Relaxed structures: Cmce Ga(111) on P-3m1 PdTe2(0001)

5 cells of Ga(111) on 9 of PdTe2(0001), with [1-32] along [11-20]; the film is strained by +3.1% and −4.1% in the plane and +0.7% along its normal. The learned potential PET-MAD placed the film on the substrate, for up to three pairs of terminations. DFT then relaxed up to 6 Å on each side of the interface, with the rest of the substrate held and the rest of the film rigid, and the same atoms of each slab alone.

The interface (Ga80Pd27Te54), relaxed in r2SCAN+rVV10:
161
Lattice="12.1671 0 0 -6.0835 10.537 0 0 0 38.4" pbc="T T F"
Te 2.026 1.171 6.624
Te 6.082 1.171 6.624
Te 10.137 1.171 6.624
Te -0.002 4.683 6.624
Te 4.054 4.683 6.624
Te 8.109 4.683 6.624
Te -2.03 8.195 6.624
Te 2.026 8.195 6.624
Te 6.082 8.195 6.624
Pd 4.054 -0.001 7.992
Pd 8.11 -0.001 7.992
Pd 12.165 -0.001 7.992
Pd 2.026 3.511 7.992
Pd 6.082 3.511 7.992
Pd 10.137 3.511 7.992
Pd -0.002 7.024 7.992
Pd 4.054 7.024 7.992
Pd 8.11 7.024 7.992
Te -0.003 2.341 9.335
Te 4.053 2.341 9.335
Te 8.108 2.341 9.335
Te -2.031 5.853 9.335
Te 2.025 5.853 9.335
Te 6.08 5.853 9.335
Te -4.059 9.366 9.335
Te -0.003 9.366 9.335
Te 4.053 9.366 9.335
Te 2.028 1.171 11.798
Te 6.083 1.171 11.798
Te 10.139 1.171 11.798
Te 0 4.683 11.798
Te 4.056 4.683 11.798
Te 8.111 4.683 11.798
Te -2.028 8.195 11.798
Te 2.028 8.195 11.798
Te 6.084 8.195 11.798
Pd 0 0 13.165
Pd 4.056 0 13.165
Pd 8.111 0 13.165
Pd -2.028 3.512 13.165
Pd 2.028 3.512 13.165
Pd 6.083 3.512 13.165
Pd -4.056 7.025 13.165
Pd 0 7.025 13.165
Pd 4.056 7.025 13.165
Te 0 2.342 14.532
Te 4.056 2.342 14.532
Te 8.111 2.342 14.532
Te -2.028 5.854 14.532
Te 2.028 5.854 14.532
Te 6.083 5.854 14.532
Te -4.056 9.366 14.532
Te 0 9.366 14.532
Te 4.056 9.366 14.532
Te -2.019 8.138 16.782
Te 10.177 1.188 16.883
Te 0.038 4.585 16.881
Te 8.015 4.697 16.866
Te 1.96 8.243 16.869
Te 6.027 8.172 16.852
Te 2.072 1.189 16.966
Te 6.011 1.209 17.009
Te 4.071 4.69 17.046
Pd -2.02 3.516 18.214
Pd -0.01 6.99 18.178
Pd 8.085 7.032 18.181
Pd 8.09 0.016 18.278
Pd 12.134 0.024 18.28
Pd 4.027 7.077 18.287
Pd -2.049 10.478 18.29
Pd 2.077 3.492 18.379
Pd 6.064 3.555 18.438
Te -2.029 5.864 19.494
Te 8.191 2.35 19.598
Te -4.119 9.331 19.568
Te 1.993 5.848 19.69
Te -0.072 9.354 19.748
Te 3.994 9.424 19.662
Te 0.055 2.398 19.851
Te 6.233 5.876 19.882
Te 4.128 2.402 20.043
Ga 0.443 4.567 21.733
Ga 4.085 6.372 21.744
Ga 5.361 0.439 21.813
Ga 9.026 2.238 22.113
Ga -4.345 8.692 22.148
Ga 7.921 6.032 22.213
Ga 4.514 3.881 22.342
Ga -1.736 5.869 22.314
Ga -0.324 8.03 22.281
Ga 3.345 10.181 22.306
Ga 0.757 1.76 22.384
Ga 2.135 7.853 22.659
Ga 3.155 1.518 22.814
Ga 6.936 3.633 22.834
Ga 5.735 10.012 22.867
Ga -1.261 3.288 23.296
Ga 2.297 5.107 23.319
Ga 5.805 7.406 23.284
Ga -2.323 9.47 23.284
Ga 7.214 0.908 23.357
Ga 3.595 3.262 24.791
Ga 7.198 5.47 24.755
Ga -1.288 7.478 24.759
Ga 2.376 9.557 24.791
Ga -0.125 1.262 24.853
Ga 3.9 0.676 25.332
Ga 7.538 2.806 25.324
Ga -0.986 4.944 25.291
Ga 2.67 6.971 25.254
Ga 6.331 9.149 25.344
Ga 9.946 2.58 25.735
Ga 5.083 6.762 25.739
Ga -3.413 8.858 25.69
Ga 6.31 0.428 25.763
Ga 1.428 4.626 25.75
Ga -3.145 6.228 26.243
Ga 1.732 2.007 26.284
Ga 5.38 4.133 26.252
Ga 0.502 8.312 26.263
Ga 4.128 10.452 26.281
Ga 3.074 0.178 27.758
Ga 6.724 2.286 27.758
Ga -1.793 4.393 27.758
Ga 1.857 6.5 27.758
Ga 5.507 8.608 27.758
Ga 10.779 1.732 28.166
Ga 2.263 3.84 28.166
Ga 5.913 5.947 28.166
Ga -2.604 8.055 28.166
Ga 1.046 10.162 28.166
Ga 0.978 1.511 28.892
Ga 4.628 3.618 28.892
Ga 8.278 5.726 28.892
Ga -0.239 7.833 28.892
Ga 3.412 9.94 28.892
Ga 4.919 1.008 29.15
Ga 8.569 3.115 29.15
Ga 0.052 5.222 29.15
Ga 3.702 7.33 29.15
Ga -4.815 9.437 29.15
Ga 9.935 1.365 30.602
Ga 1.418 3.472 30.602
Ga 5.068 5.58 30.602
Ga -3.449 7.687 30.602
Ga 0.202 9.795 30.602
Ga 1.606 0.351 31.461
Ga 5.256 2.458 31.461
Ga 8.906 4.565 31.461
Ga 0.389 6.673 31.461
Ga 4.039 8.78 31.461
Ga 4.061 0.247 31.652
Ga 7.711 2.354 31.652
Ga -0.806 4.462 31.652
Ga 2.844 6.569 31.652
Ga 6.494 8.677 31.652
Ga -0.218 1.96 31.837
Ga 3.432 4.067 31.837
Ga 7.082 6.175 31.837
Ga -1.435 8.282 31.837
Ga 2.215 10.39 31.837

The strained slab of Cmce Ga(111) alone (Ga80), relaxed in r2SCAN+rVV10:
80
Lattice="12.1671 0 0 -6.0835 10.537 0 0 0 24" pbc="T T F"
Ga 5.154 0.105 6.747
Ga 3.98 6.361 6.77
Ga 1.004 1.923 7.745
Ga 8.643 2.149 7.683
Ga 4.526 4.029 7.723
Ga 0.43 4.406 7.724
Ga 7.007 3.981 7.76
Ga 8.267 6.161 7.766
Ga -0.219 8.409 7.775
Ga 3.323 10.255 7.823
Ga 2.244 7.903 7.906
Ga -4.562 8.598 7.921
Ga 5.8 10.265 7.89
Ga 3.506 1.638 8.028
Ga -1.437 5.974 8.002
Ga 5.743 6.914 8.566
Ga 6.877 0.543 8.655
Ga -1.396 2.926 8.694
Ga -2.397 9.534 8.723
Ga 2.503 5.301 8.761
Ga -0.078 1.181 10.194
Ga 3.608 3.315 10.207
Ga 7.239 5.345 10.179
Ga -1.288 7.518 10.183
Ga 2.36 9.599 10.226
Ga 7.532 2.716 10.41
Ga 6.302 9.065 10.5
Ga -0.971 4.864 10.568
Ga 3.9 0.742 10.686
Ga 2.699 7.074 10.684
Ga 1.438 4.686 11.11
Ga -3.449 8.882 11.092
Ga 6.315 0.46 11.213
Ga 9.903 2.539 11.173
Ga 5.126 6.753 11.154
Ga -3.132 6.205 11.641
Ga 1.713 2.023 11.667
Ga 5.443 4.082 11.656
Ga 0.491 8.319 11.691
Ga 4.2 10.434 11.652
Ga 3.073 0.173 13.14
Ga 6.723 2.281 13.14
Ga -1.794 4.388 13.14
Ga 1.856 6.495 13.14
Ga 5.507 8.603 13.14
Ga 10.779 1.727 13.547
Ga 2.262 3.835 13.547
Ga 5.912 5.942 13.547
Ga -2.605 8.05 13.547
Ga 1.045 10.157 13.547
Ga 0.977 1.506 14.274
Ga 4.628 3.613 14.274
Ga 8.278 5.721 14.274
Ga -0.239 7.828 14.274
Ga 3.411 9.935 14.274
Ga 4.918 1.002 14.531
Ga 8.568 3.11 14.531
Ga 0.052 5.217 14.531
Ga 3.702 7.325 14.531
Ga -4.815 9.432 14.531
Ga 9.935 1.36 15.984
Ga 1.418 3.467 15.984
Ga 5.068 5.575 15.984
Ga -3.449 7.682 15.984
Ga 0.201 9.79 15.984
Ga 1.605 0.345 16.842
Ga 5.255 2.453 16.842
Ga 8.905 4.56 16.842
Ga 0.388 6.668 16.842
Ga 4.038 8.775 16.842
Ga 4.06 0.242 17.033
Ga 7.71 2.349 17.033
Ga -0.807 4.457 17.033
Ga 2.844 6.564 17.033
Ga 6.494 8.672 17.033
Ga -0.219 1.955 17.219
Ga 3.431 4.062 17.219
Ga 7.082 6.17 17.219
Ga -1.436 8.277 17.219
Ga 2.215 10.385 17.219
